Relaxed structures from a DFT study of an adlayer of atomic H on Si/Ti-terminated Ti5Si3(0001)

They can include metastable forms and reference structures, such as a clean host or a free molecule. Learned potentials proposed many of the starting structures, and made any amorphous part.

A slab (H18Si36Ti54, net moment 1.1 μB), relaxed in rev-vdW-DF2 with the first 48 atoms held:
108
Lattice="12.894 0 0 -6.447 11.1665 0 0 0 22.5" pbc="T T F"
Si 6.447 0.807 6
Si 2.525 1.458 6
Si 10.369 1.458 6
Ti 0 1.858 6
Ti 4.838 2.793 6
Ti 8.056 2.793 6
Si 0 4.529 6
Si 3.922 5.18 6
Si 8.972 5.18 6
Ti 6.447 5.58 6
Ti -1.609 6.515 6
Ti 1.609 6.515 6
Si 6.447 8.251 6
Si -2.525 8.902 6
Si 2.525 8.902 6
Ti 0 9.303 6
Ti -4.838 10.237 6
Ti 4.838 10.237 6
Ti 4.298 0 7.276
Ti 8.596 0 7.276
Ti -2.149 3.722 7.276
Ti 2.149 3.722 7.276
Ti -4.298 7.444 7.276
Ti 4.298 7.444 7.276
Ti 1.609 0.929 8.552
Ti 11.285 0.929 8.552
Ti 6.447 1.864 8.552
Si 3.922 2.264 8.552
Si 8.972 2.264 8.552
Si 0 2.915 8.552
Ti 4.838 4.651 8.552
Ti 8.056 4.651 8.552
Ti 0 5.586 8.552
Si -2.525 5.987 8.552
Si 2.525 5.987 8.552
Si 6.447 6.637 8.552
Ti -1.609 8.373 8.552
Ti 1.609 8.373 8.552
Ti 6.447 9.308 8.552
Si -3.922 9.709 8.552
Si 3.922 9.709 8.552
Si 0 10.36 8.552
Ti 4.298 0 9.829
Ti 8.596 0 9.829
Ti -2.149 3.722 9.829
Ti 2.149 3.722 9.829
Ti -4.298 7.444 9.829
Ti 4.298 7.444 9.829
Si 6.45 0.769 11.104
Si 2.572 1.488 11.107
Si 10.345 1.47 11.105
Ti 0.016 1.875 11.119
Ti 4.876 2.814 11.06
Ti 8.059 2.792 11.071
Si -0.009 4.502 11.093
Si 3.905 5.185 11.125
Si 9.019 5.2 11.105
Ti 6.456 5.566 11.079
Ti -1.584 6.528 11.096
Ti 1.584 6.521 11.092
Si 6.455 8.212 11.103
Si -2.572 8.921 11.12
Si 2.538 8.92 11.088
Ti -0.012 9.296 11.069
Ti 4.845 10.232 11.109
Ti -4.86 10.262 11.076
H 6.556 3.682 12.04
H 0.005 7.511 12.08
H -6.434 11.16 12.106
Ti 4.283 7.476 12.437
Ti 4.311 0.018 12.493
Ti -2.135 3.708 12.522
Ti 2.113 3.744 12.47
Ti 8.573 7.437 12.525
Ti 2.152 11.145 12.509
Ti 11.297 0.792 13.441
Ti 7.896 4.539 13.416
Ti 1.467 8.275 13.437
Ti 1.509 0.833 13.46
Ti 6.429 1.991 13.463
Si 3.814 2.23 13.525
Si 9.052 2.197 13.546
Ti 0.006 5.633 13.47
Si 6.357 6.666 13.47
Ti -1.501 8.294 13.469
Ti 6.45 9.431 13.463
Si -3.796 9.672 13.508
Si -0.004 10.455 13.545
Si -0.026 2.892 13.586
Ti 4.81 4.618 13.606
Si -2.628 5.92 13.562
Si 2.673 5.966 13.618
Si 3.805 9.611 13.584
H 12.864 0.044 14.115
H 6.382 3.734 14.052
H 1.094 4.182 14.071
H -0.01 7.388 14.057
H 7.461 7.818 14.085
H 7.938 2.837 14.595
H -1.546 6.557 14.63
H -0.027 9.176 14.604
H 4.914 10.243 14.621
H -4.893 10.286 14.603
H 4.872 2.829 14.657
H 6.461 5.548 14.671
H 1.617 6.614 14.683
H 0.602 1.984 14.77
H 3.624 5.307 14.876

A slab (H18Si36Ti54, net moment 1.2 μB), relaxed in rev-vdW-DF2 with the first 48 atoms held:
108
Lattice="12.894 0 0 -6.447 11.1665 0 0 0 22.5" pbc="T T F"
Si 6.447 0.807 6
Si 2.525 1.458 6
Si 10.369 1.458 6
Ti 0 1.858 6
Ti 4.838 2.793 6
Ti 8.056 2.793 6
Si 0 4.529 6
Si 3.922 5.18 6
Si 8.972 5.18 6
Ti 6.447 5.58 6
Ti -1.609 6.515 6
Ti 1.609 6.515 6
Si 6.447 8.251 6
Si -2.525 8.902 6
Si 2.525 8.902 6
Ti 0 9.303 6
Ti -4.838 10.237 6
Ti 4.838 10.237 6
Ti 4.298 0 7.276
Ti 8.596 0 7.276
Ti -2.149 3.722 7.276
Ti 2.149 3.722 7.276
Ti -4.298 7.444 7.276
Ti 4.298 7.444 7.276
Ti 1.609 0.929 8.552
Ti 11.285 0.929 8.552
Ti 6.447 1.864 8.552
Si 3.922 2.264 8.552
Si 8.972 2.264 8.552
Si 0 2.915 8.552
Ti 4.838 4.651 8.552
Ti 8.056 4.651 8.552
Ti 0 5.586 8.552
Si -2.525 5.987 8.552
Si 2.525 5.987 8.552
Si 6.447 6.637 8.552
Ti -1.609 8.373 8.552
Ti 1.609 8.373 8.552
Ti 6.447 9.308 8.552
Si -3.922 9.709 8.552
Si 3.922 9.709 8.552
Si 0 10.36 8.552
Ti 4.298 0 9.829
Ti 8.596 0 9.829
Ti -2.149 3.722 9.829
Ti 2.149 3.722 9.829
Ti -4.298 7.444 9.829
Ti 4.298 7.444 9.829
H 12.887 0.002 9.754
Ti -1.58 6.542 11.038
Si 6.446 0.788 11.051
Si 2.545 1.454 11.115
Si 10.334 1.48 11.093
Ti -0.003 1.839 11.062
Ti 4.856 2.799 11.122
Ti 8.041 2.813 11.059
Si -0.007 4.487 11.099
Si 3.908 5.21 11.13
Si 9.026 5.213 11.121
Ti 6.467 5.57 11.102
Ti 1.6 6.514 11.085
Si 6.44 8.205 11.105
Si -2.56 8.929 11.096
Si 2.55 8.916 11.132
Ti -0.008 9.303 11.118
Ti -4.844 10.225 11.064
Ti 4.821 10.23 11.089
H 6.455 3.776 12.132
H 0.049 7.397 12.112
H 6.327 11.12 12.09
Ti 2.154 3.702 12.433
Ti 4.388 0.017 12.519
Ti 8.544 0.058 12.473
Ti 10.756 3.698 12.511
Ti -4.277 7.459 12.518
Ti 4.287 7.47 12.55
Ti 6.48 1.876 13.422
Ti 0.021 5.759 13.428
Ti -1.652 8.308 13.447
Ti 6.438 9.54 13.409
Ti 11.443 0.924 13.455
Si 0.027 3.065 13.539
Ti 5.004 4.579 13.502
Ti 7.921 4.627 13.462
Si 2.631 5.87 13.517
Ti 1.526 8.264 13.517
Si -3.863 9.784 13.456
Si 3.818 9.778 13.466
Ti 1.593 0.998 13.588
Si 8.998 2.344 13.621
Si -2.531 5.923 13.564
Si 6.45 6.791 13.574
Si 3.829 2.237 13.707
Si 0.015 10.323 13.659
H 0.043 0.066 14.098
H 8.032 0.986 14.098
H -3.464 8.237 14.1
H 3.426 8.262 14.135
H 6.506 3.61 14.195
H -0.126 7.474 14.195
H 0.038 1.833 14.649
H 6.458 5.483 14.615
H 1.518 6.505 14.595
H 4.897 10.267 14.611
H -4.907 10.189 14.655
H 4.527 3.176 14.825
H 0.686 9.43 14.845
H 2.727 1.681 14.897

A slab (H21Si36Ti54, net moment 1.2 μB), relaxed in rev-vdW-DF2 with the first 48 atoms held:
111
Lattice="12.894 0 0 -6.447 11.1665 0 0 0 22.5" pbc="T T F"
Si 6.447 0.807 6
Si 2.525 1.458 6
Si 10.369 1.458 6
Ti 0 1.858 6
Ti 4.838 2.793 6
Ti 8.056 2.793 6
Si 0 4.529 6
Si 3.922 5.18 6
Si 8.972 5.18 6
Ti 6.447 5.58 6
Ti -1.609 6.515 6
Ti 1.609 6.515 6
Si 6.447 8.251 6
Si -2.525 8.902 6
Si 2.525 8.902 6
Ti 0 9.303 6
Ti -4.838 10.237 6
Ti 4.838 10.237 6
Ti 4.298 0 7.276
Ti 8.596 0 7.276
Ti -2.149 3.722 7.276
Ti 2.149 3.722 7.276
Ti -4.298 7.444 7.276
Ti 4.298 7.444 7.276
Ti 1.609 0.929 8.552
Ti 11.285 0.929 8.552
Ti 6.447 1.864 8.552
Si 3.922 2.264 8.552
Si 8.972 2.264 8.552
Si 0 2.915 8.552
Ti 4.838 4.651 8.552
Ti 8.056 4.651 8.552
Ti 0 5.586 8.552
Si -2.525 5.987 8.552
Si 2.525 5.987 8.552
Si 6.447 6.637 8.552
Ti -1.609 8.373 8.552
Ti 1.609 8.373 8.552
Ti 6.447 9.308 8.552
Si -3.922 9.709 8.552
Si 3.922 9.709 8.552
Si 0 10.36 8.552
Ti 4.298 0 9.829
Ti 8.596 0 9.829
Ti -2.149 3.722 9.829
Ti 2.149 3.722 9.829
Ti -4.298 7.444 9.829
Ti 4.298 7.444 9.829
H 0.002 0.003 9.806
Ti -0.004 1.838 11.029
Ti 4.837 10.231 11.037
Si 6.454 0.78 11.078
Si 2.537 1.468 11.104
Si 10.352 1.469 11.127
Ti 4.862 2.803 11.093
Ti 8.05 2.807 11.078
Si -0.007 4.479 11.103
Si 3.925 5.184 11.127
Si 9.017 5.208 11.102
Ti 6.47 5.57 11.085
Ti -1.581 6.529 11.068
Ti 1.6 6.512 11.077
Si 6.44 8.223 11.09
Si 2.546 8.911 11.096
Ti -0.006 9.281 11.082
Ti -4.869 10.248 11.051
Si -2.551 8.918 11.152
H 6.536 3.653 12.065
H 0.107 7.374 12.051
H 0.029 0.028 12.367
Ti 4.348 0.036 12.449
Ti 2.13 3.734 12.453
Ti -2.166 3.753 12.495
Ti 4.277 7.481 12.483
Ti 8.538 7.473 12.484
Ti 2.113 11.112 12.466
Ti 6.445 2.019 13.422
Ti 7.955 4.539 13.437
Ti 0.009 5.768 13.422
Ti 6.491 9.472 13.433
Ti 1.55 0.902 13.542
Si -0.002 3.004 13.54
Si -2.606 6.04 13.471
Si 6.376 6.663 13.501
Ti 1.498 8.296 13.459
Ti 11.344 0.926 13.552
Si 9.102 2.111 13.601
Ti 4.808 4.583 13.611
Si 2.644 5.918 13.642
Ti -1.615 8.411 13.632
Si -3.78 9.724 13.585
Si 3.878 9.697 13.562
Si -0.01 10.462 13.604
Si 3.753 2.187 13.66
H 6.407 3.737 14.076
H 9.83 4.472 14.075
H -0.042 7.481 14.058
H 7.499 7.893 14.068
H 5.154 10.419 14.536
H 0.004 1.574 14.581
H 7.985 2.76 14.627
H -5.018 10.376 14.597
H 4.804 2.843 14.731
H 6.576 5.567 14.697
H -1.565 6.47 14.67
H 1.529 6.55 14.661
H -0.03 9.239 14.703
H 10.131 1.609 14.847
H 2.729 1.548 14.866
H 3.633 5.288 14.885
H -2.855 9.073 14.872

A slab (H21Si36Ti54, net moment 1.4 μB), relaxed in rev-vdW-DF2 with the first 48 atoms held:
111
Lattice="12.894 0 0 -6.447 11.1665 0 0 0 22.5" pbc="T T F"
Si 6.447 0.807 6
Si 2.525 1.458 6
Si 10.369 1.458 6
Ti 0 1.858 6
Ti 4.838 2.793 6
Ti 8.056 2.793 6
Si 0 4.529 6
Si 3.922 5.18 6
Si 8.972 5.18 6
Ti 6.447 5.58 6
Ti -1.609 6.515 6
Ti 1.609 6.515 6
Si 6.447 8.251 6
Si -2.525 8.902 6
Si 2.525 8.902 6
Ti 0 9.303 6
Ti -4.838 10.237 6
Ti 4.838 10.237 6
Ti 4.298 0 7.276
Ti 8.596 0 7.276
Ti -2.149 3.722 7.276
Ti 2.149 3.722 7.276
Ti -4.298 7.444 7.276
Ti 4.298 7.444 7.276
Ti 1.609 0.929 8.552
Ti 11.285 0.929 8.552
Ti 6.447 1.864 8.552
Si 3.922 2.264 8.552
Si 8.972 2.264 8.552
Si 0 2.915 8.552
Ti 4.838 4.651 8.552
Ti 8.056 4.651 8.552
Ti 0 5.586 8.552
Si -2.525 5.987 8.552
Si 2.525 5.987 8.552
Si 6.447 6.637 8.552
Ti -1.609 8.373 8.552
Ti 1.609 8.373 8.552
Ti 6.447 9.308 8.552
Si -3.922 9.709 8.552
Si 3.922 9.709 8.552
Si 0 10.36 8.552
Ti 4.298 0 9.829
Ti 8.596 0 9.829
Ti -2.149 3.722 9.829
Ti 2.149 3.722 9.829
Ti -4.298 7.444 9.829
Ti 4.298 7.444 9.829
H 0 -0.001 5.277
H 0.001 7.444 5.276
H -6.425 11.162 9.782
Ti 4.873 2.82 11.046
Si 6.446 0.781 11.085
Si 2.575 1.477 11.102
Si 10.378 1.465 11.118
Ti 0.019 1.857 11.062
Ti 8.059 2.793 11.098
Si -0.01 4.513 11.06
Si 3.896 5.195 11.144
Si 9.017 5.2 11.105
Ti 6.456 5.557 11.079
Ti -1.607 6.528 11.082
Ti 1.572 6.534 11.082
Si 6.455 8.2 11.119
Si -2.582 8.926 11.133
Si 2.529 8.915 11.104
Ti -0.018 9.311 11.096
Ti -4.84 10.249 11.055
Ti 4.819 10.206 11.076
H 6.551 3.683 12.058
H -0.013 7.452 12.138
H -0.008 0.014 12.325
Ti 4.349 0.034 12.522
Ti 8.59 0.016 12.463
Ti -2.086 3.733 12.487
Ti 2.047 3.701 12.458
Ti 4.222 7.486 12.484
Ti 8.603 7.401 12.583
Ti 1.534 0.841 13.443
Ti 6.454 1.98 13.431
Ti 7.912 4.574 13.426
Si 6.326 6.72 13.437
Ti -1.456 8.285 13.43
Ti 6.475 9.514 13.416
Si 3.793 2.272 13.489
Ti 0.062 5.655 13.455
Ti 1.533 8.207 13.488
Si -3.781 9.677 13.495
Si 3.873 9.757 13.504
Si 0.084 10.387 13.516
Ti 11.293 0.926 13.58
Si 9.107 2.213 13.644
Ti 4.864 4.617 13.595
Si 2.654 5.829 13.62
Si -2.434 5.94 13.629
Si 0.002 2.865 13.702
H 5.435 0.41 14.09
H 6.431 3.716 14.072
H 8.822 6.194 14.065
H 7.436 7.878 14.068
H 3.424 8.2 14.109
H -0.053 7.356 14.215
H -5.21 10.461 14.531
H 6.445 5.569 14.64
H 5.141 10.368 14.582
H 4.807 2.887 14.651
H 8.013 2.854 14.676
H 1.576 6.486 14.673
H -0.107 9.254 14.67
H 10.088 1.616 14.877
H 3.686 5.287 14.876

A slab (H21Si36Ti54, net moment 1.2 μB), relaxed in rev-vdW-DF2 with the first 48 atoms held:
111
Lattice="12.894 0 0 -6.447 11.1665 0 0 0 22.5" pbc="T T F"
Si 6.447 0.807 6
Si 2.525 1.458 6
Si 10.369 1.458 6
Ti 0 1.858 6
Ti 4.838 2.793 6
Ti 8.056 2.793 6
Si 0 4.529 6
Si 3.922 5.18 6
Si 8.972 5.18 6
Ti 6.447 5.58 6
Ti -1.609 6.515 6
Ti 1.609 6.515 6
Si 6.447 8.251 6
Si -2.525 8.902 6
Si 2.525 8.902 6
Ti 0 9.303 6
Ti -4.838 10.237 6
Ti 4.838 10.237 6
Ti 4.298 0 7.276
Ti 8.596 0 7.276
Ti -2.149 3.722 7.276
Ti 2.149 3.722 7.276
Ti -4.298 7.444 7.276
Ti 4.298 7.444 7.276
Ti 1.609 0.929 8.552
Ti 11.285 0.929 8.552
Ti 6.447 1.864 8.552
Si 3.922 2.264 8.552
Si 8.972 2.264 8.552
Si 0 2.915 8.552
Ti 4.838 4.651 8.552
Ti 8.056 4.651 8.552
Ti 0 5.586 8.552
Si -2.525 5.987 8.552
Si 2.525 5.987 8.552
Si 6.447 6.637 8.552
Ti -1.609 8.373 8.552
Ti 1.609 8.373 8.552
Ti 6.447 9.308 8.552
Si -3.922 9.709 8.552
Si 3.922 9.709 8.552
Si 0 10.36 8.552
Ti 4.298 0 9.829
Ti 8.596 0 9.829
Ti -2.149 3.722 9.829
Ti 2.149 3.722 9.829
Ti -4.298 7.444 9.829
Ti 4.298 7.444 9.829
H 0.005 0.001 9.8
Si 6.457 0.794 11.047
Ti -0.001 1.841 11.046
Ti -4.86 10.24 11.037
Ti 4.83 10.218 11.034
Si 2.542 1.461 11.091
Si 10.349 1.462 11.137
Ti 4.864 2.814 11.098
Ti 8.055 2.81 11.076
Si -0.005 4.489 11.108
Si 3.913 5.193 11.139
Si 9.013 5.215 11.107
Ti 6.457 5.569 11.084
Ti -1.582 6.537 11.051
Ti 1.59 6.533 11.079
Si 6.441 8.216 11.09
Si 2.545 8.924 11.107
Ti 0 9.281 11.119
Si -2.551 8.918 11.154
H 0.039 7.348 12.039
H 6.551 3.662 12.062
Ti 4.389 0.045 12.43
H 0.034 0.081 12.37
Ti 2.13 3.69 12.436
Ti -2.139 3.749 12.481
Ti 4.255 7.482 12.498
Ti 8.545 7.474 12.495
Ti 2.024 11.142 12.509
Ti 6.449 1.995 13.412
Ti 7.917 4.55 13.433
Ti -0.001 5.807 13.444
Ti 6.5 9.535 13.386
Si 3.875 9.792 13.445
Ti 1.555 0.917 13.537
Si -2.634 5.959 13.536
Si 6.369 6.685 13.495
Ti 1.623 8.278 13.465
Ti 11.356 0.95 13.567
Si 9.118 2.171 13.622
Si 0.005 3.02 13.561
Ti 4.819 4.587 13.611
Si 2.624 5.84 13.608
Ti -1.649 8.382 13.641
Si -3.769 9.741 13.559
Si 3.768 2.18 13.673
Si -0.052 10.382 13.737
H 6.405 3.715 14.07
H 0.006 7.569 14.084
H 7.48 7.916 14.055
H 3.456 8.206 14.111
H 5.098 10.382 14.545
H 0.02 1.582 14.594
H 8.014 2.841 14.637
H -1.534 6.566 14.644
H -5.017 10.401 14.577
H 4.787 2.862 14.749
H 6.557 5.561 14.679
H 1.523 6.476 14.65
H 2.751 1.524 14.87
H 10.124 1.587 14.862
H 3.635 5.301 14.869
H -2.888 9.06 14.863
H -0.646 9.46 14.932

A slab (H21Si36Ti54, net moment 1.4 μB), relaxed in rev-vdW-DF2 with the first 48 atoms held:
111
Lattice="12.894 0 0 -6.447 11.1665 0 0 0 22.5" pbc="T T F"
Si 6.447 0.807 6
Si 2.525 1.458 6
Si 10.369 1.458 6
Ti 0 1.858 6
Ti 4.838 2.793 6
Ti 8.056 2.793 6
Si 0 4.529 6
Si 3.922 5.18 6
Si 8.972 5.18 6
Ti 6.447 5.58 6
Ti -1.609 6.515 6
Ti 1.609 6.515 6
Si 6.447 8.251 6
Si -2.525 8.902 6
Si 2.525 8.902 6
Ti 0 9.303 6
Ti -4.838 10.237 6
Ti 4.838 10.237 6
Ti 4.298 0 7.276
Ti 8.596 0 7.276
Ti -2.149 3.722 7.276
Ti 2.149 3.722 7.276
Ti -4.298 7.444 7.276
Ti 4.298 7.444 7.276
Ti 1.609 0.929 8.552
Ti 11.285 0.929 8.552
Ti 6.447 1.864 8.552
Si 3.922 2.264 8.552
Si 8.972 2.264 8.552
Si 0 2.915 8.552
Ti 4.838 4.651 8.552
Ti 8.056 4.651 8.552
Ti 0 5.586 8.552
Si -2.525 5.987 8.552
Si 2.525 5.987 8.552
Si 6.447 6.637 8.552
Ti -1.609 8.373 8.552
Ti 1.609 8.373 8.552
Ti 6.447 9.308 8.552
Si -3.922 9.709 8.552
Si 3.922 9.709 8.552
Si 0 10.36 8.552
Ti 4.298 0 9.829
Ti 8.596 0 9.829
Ti -2.149 3.722 9.829
Ti 2.149 3.722 9.829
Ti -4.298 7.444 9.829
Ti 4.298 7.444 9.829
H 0 0 5.276
H 0.001 7.444 5.276
H -6.443 11.159 9.798
Si 6.447 0.786 11.044
Ti -4.85 10.256 11.037
Si 2.562 1.475 11.091
Si 10.367 1.459 11.136
Ti 0.01 1.84 11.06
Ti 4.866 2.818 11.06
Ti 8.052 2.798 11.087
Si -0.018 4.504 11.059
Si 3.899 5.193 11.143
Si 9.012 5.21 11.111
Ti 6.455 5.564 11.085
Ti -1.59 6.536 11.082
Ti 1.579 6.527 11.084
Si 6.454 8.21 11.125
Si -2.571 8.924 11.128
Si 2.543 8.918 11.101
Ti 4.848 10.222 11.077
Ti -0.015 9.325 11.153
H 6.561 3.69 12.059
H 0.025 7.403 12.149
Ti 2.034 3.685 12.44
Ti 4.368 0.07 12.5
Ti -2.111 3.722 12.489
Ti 4.252 7.461 12.491
Ti 2.087 11.165 12.482
Ti -4.294 7.448 12.567
Ti 1.529 0.889 13.447
Ti 6.484 1.942 13.376
Ti 7.881 4.524 13.436
Ti 0.024 5.716 13.437
Ti 1.575 8.187 13.45
Ti 6.473 9.513 13.445
Si -3.794 9.743 13.438
Si 3.792 2.304 13.53
Si 6.373 6.68 13.476
Ti -1.556 8.313 13.493
Si 3.847 9.742 13.481
Ti 11.266 0.937 13.594
Si 9.095 2.202 13.63
Ti 4.846 4.622 13.609
Si 2.638 5.809 13.6
Si -2.501 5.898 13.634
Si 0.041 10.342 13.636
Si -0.019 2.905 13.691
H -0.033 0.123 14.029
H 5.397 0.483 14.076
H 6.384 3.668 14.095
H -3.143 7.378 14.143
H 7.464 7.85 14.086
H 3.43 8.177 14.107
H -0.062 7.435 14.231
H 1.556 6.488 14.63
H -4.895 10.32 14.562
H 8.017 2.863 14.66
H 6.504 5.536 14.674
H 4.903 10.198 14.674
H 4.514 3.072 14.777
H -0.584 9.441 14.814
H 10.071 1.606 14.882
H 3.654 5.296 14.872

A slab (H24Si36Ti54, net moment 1.2 μB), relaxed in rev-vdW-DF2 with the first 48 atoms held:
114
Lattice="12.894 0 0 -6.447 11.1665 0 0 0 22.5" pbc="T T F"
Si 6.447 0.807 6
Si 2.525 1.458 6
Si 10.369 1.458 6
Ti 0 1.858 6
Ti 4.838 2.793 6
Ti 8.056 2.793 6
Si 0 4.529 6
Si 3.922 5.18 6
Si 8.972 5.18 6
Ti 6.447 5.58 6
Ti -1.609 6.515 6
Ti 1.609 6.515 6
Si 6.447 8.251 6
Si -2.525 8.902 6
Si 2.525 8.902 6
Ti 0 9.303 6
Ti -4.838 10.237 6
Ti 4.838 10.237 6
Ti 4.298 0 7.276
Ti 8.596 0 7.276
Ti -2.149 3.722 7.276
Ti 2.149 3.722 7.276
Ti -4.298 7.444 7.276
Ti 4.298 7.444 7.276
Ti 1.609 0.929 8.552
Ti 11.285 0.929 8.552
Ti 6.447 1.864 8.552
Si 3.922 2.264 8.552
Si 8.972 2.264 8.552
Si 0 2.915 8.552
Ti 4.838 4.651 8.552
Ti 8.056 4.651 8.552
Ti 0 5.586 8.552
Si -2.525 5.987 8.552
Si 2.525 5.987 8.552
Si 6.447 6.637 8.552
Ti -1.609 8.373 8.552
Ti 1.609 8.373 8.552
Ti 6.447 9.308 8.552
Si -3.922 9.709 8.552
Si 3.922 9.709 8.552
Si 0 10.36 8.552
Ti 4.298 0 9.829
Ti 8.596 0 9.829
Ti -2.149 3.722 9.829
Ti 2.149 3.722 9.829
Ti -4.298 7.444 9.829
Ti 4.298 7.444 9.829
H 6.443 11.141 9.734
Si 6.435 0.78 11.026
Ti 4.873 10.252 11.044
Si 2.532 1.45 11.11
Si 10.351 1.478 11.13
Ti -0.003 1.85 11.067
Ti 4.845 2.797 11.112
Ti 8.027 2.803 11.085
Si 0.006 4.517 11.066
Si 3.894 5.204 11.148
Si 8.984 5.188 11.13
Ti 6.435 5.525 11.069
Ti -1.591 6.538 11.083
Ti 1.592 6.549 11.09
Si 6.437 8.185 11.09
Si -2.524 8.927 11.122
Si 2.576 8.939 11.118
Ti 0.022 9.312 11.113
Ti -4.866 10.227 11.057
H 6.426 3.622 12.02
H 6.467 11.044 12.019
H 0.053 7.375 12.073
Ti -2.071 3.748 12.436
Ti 2.102 3.69 12.427
Ti -4.296 7.467 12.439
Ti 4.352 0.049 12.495
Ti 8.504 0.088 12.468
Ti 4.299 7.504 12.535
Ti 6.466 1.943 13.33
Ti 0.001 5.779 13.426
Ti 6.452 9.505 13.389
Si 3.799 9.817 13.417
Si 6.509 6.658 13.477
Ti 1.546 8.276 13.468
Ti 1.6 0.923 13.592
Ti 11.322 0.958 13.602
Si 0.012 3.019 13.613
Ti 4.869 4.597 13.598
Ti 8.04 4.593 13.62
Si 2.644 5.842 13.591
Si -2.672 5.899 13.628
Ti -1.679 8.286 13.574
Si -3.801 9.677 13.616
Si -0.029 10.332 13.608
Si 3.804 2.248 13.722
Si 9.16 2.303 13.654
H 0.01 0.053 14.036
H 7.533 0.512 14.065
H 6.439 3.658 14.126
H -0.038 7.519 14.104
H 5.476 7.865 14.052
H 3.376 8.242 14.098
H 1.542 6.482 14.642
H 4.835 10.279 14.624
H 0.016 1.809 14.732
H 6.386 5.583 14.727
H -1.615 6.555 14.693
H -4.891 10.272 14.684
H 8.438 3.14 14.845
H 3.697 5.355 14.845
H -2.864 8.957 14.848
H 0.604 9.433 14.799
H 2.729 1.605 14.895
H 10.131 1.59 14.871
H 4.392 3.213 14.882
H 9.203 5.288 14.877

A slab (H24Si36Ti54, net moment 1.2 μB), relaxed in rev-vdW-DF2 with the first 48 atoms held:
114
Lattice="12.894 0 0 -6.447 11.1665 0 0 0 22.5" pbc="T T F"
Si 6.447 0.807 6
Si 2.525 1.458 6
Si 10.369 1.458 6
Ti 0 1.858 6
Ti 4.838 2.793 6
Ti 8.056 2.793 6
Si 0 4.529 6
Si 3.922 5.18 6
Si 8.972 5.18 6
Ti 6.447 5.58 6
Ti -1.609 6.515 6
Ti 1.609 6.515 6
Si 6.447 8.251 6
Si -2.525 8.902 6
Si 2.525 8.902 6
Ti 0 9.303 6
Ti -4.838 10.237 6
Ti 4.838 10.237 6
Ti 4.298 0 7.276
Ti 8.596 0 7.276
Ti -2.149 3.722 7.276
Ti 2.149 3.722 7.276
Ti -4.298 7.444 7.276
Ti 4.298 7.444 7.276
Ti 1.609 0.929 8.552
Ti 11.285 0.929 8.552
Ti 6.447 1.864 8.552
Si 3.922 2.264 8.552
Si 8.972 2.264 8.552
Si 0 2.915 8.552
Ti 4.838 4.651 8.552
Ti 8.056 4.651 8.552
Ti 0 5.586 8.552
Si -2.525 5.987 8.552
Si 2.525 5.987 8.552
Si 6.447 6.637 8.552
Ti -1.609 8.373 8.552
Ti 1.609 8.373 8.552
Ti 6.447 9.308 8.552
Si -3.922 9.709 8.552
Si 3.922 9.709 8.552
Si 0 10.36 8.552
Ti 4.298 0 9.829
Ti 8.596 0 9.829
Ti -2.149 3.722 9.829
Ti 2.149 3.722 9.829
Ti -4.298 7.444 9.829
Ti 4.298 7.444 9.829
H 6.442 11.134 9.758
Ti 4.87 10.235 11.046
Si 6.455 0.773 11.063
Si 2.504 1.446 11.077
Si 10.349 1.457 11.124
Ti -0.021 1.844 11.098
Ti 4.845 2.789 11.136
Ti 8.04 2.807 11.096
Si 0.01 4.543 11.083
Si 9.005 5.206 11.125
Ti 6.455 5.519 11.05
Ti -1.56 6.569 11.086
Ti 1.605 6.551 11.054
Si 6.432 8.179 11.101
Si -2.548 8.933 11.142
Si 2.57 8.947 11.078
Ti 0.012 9.294 11.056
Ti -4.891 10.227 11.053
Si 3.905 5.194 11.159
H 6.467 3.625 12.033
H 0.116 7.51 11.978
H 6.46 11.081 12.099
Ti 2.126 3.65 12.416
Ti -2.082 3.743 12.414
Ti 8.562 0.023 12.512
Ti 4.311 0.131 12.46
Ti 4.23 7.516 12.508
Ti 8.571 7.484 12.47
Ti 6.462 1.946 13.355
Ti 1.466 8.256 13.387
Ti 6.503 9.459 13.416
Si 6.373 6.673 13.452
Si -0.083 10.38 13.486
Ti 1.538 0.917 13.594
Ti 11.339 1.002 13.57
Si 9.142 2.303 13.645
Ti 4.821 4.61 13.645
Ti 7.993 4.598 13.566
Ti -0.027 5.63 13.58
Si 2.589 5.834 13.573
Si -2.679 5.903 13.631
Ti -1.637 8.299 13.598
Si -3.739 9.727 13.585
Si 3.945 9.81 13.607
Si 0.013 3.081 13.697
Si 3.774 2.249 13.815
H -0.053 7.428 14.032
H 7.494 7.888 14.033
H 3.317 8.204 14.042
H 7.496 0.44 14.08
H 6.412 3.666 14.139
H 6.366 11.163 14.194
H 6.519 5.594 14.699
H 1.508 6.442 14.659
H -1.638 6.528 14.748
H 0.033 9.282 14.683
H -4.839 10.315 14.658
H 10.13 1.645 14.84
H -0.013 1.859 14.774
H 8.423 3.169 14.817
H 9.132 5.316 14.843
H 3.635 5.385 14.845
H -2.819 9.033 14.839
H 2.667 1.587 14.936
H 0.033 4.312 14.892
H 4.324 3.251 14.958
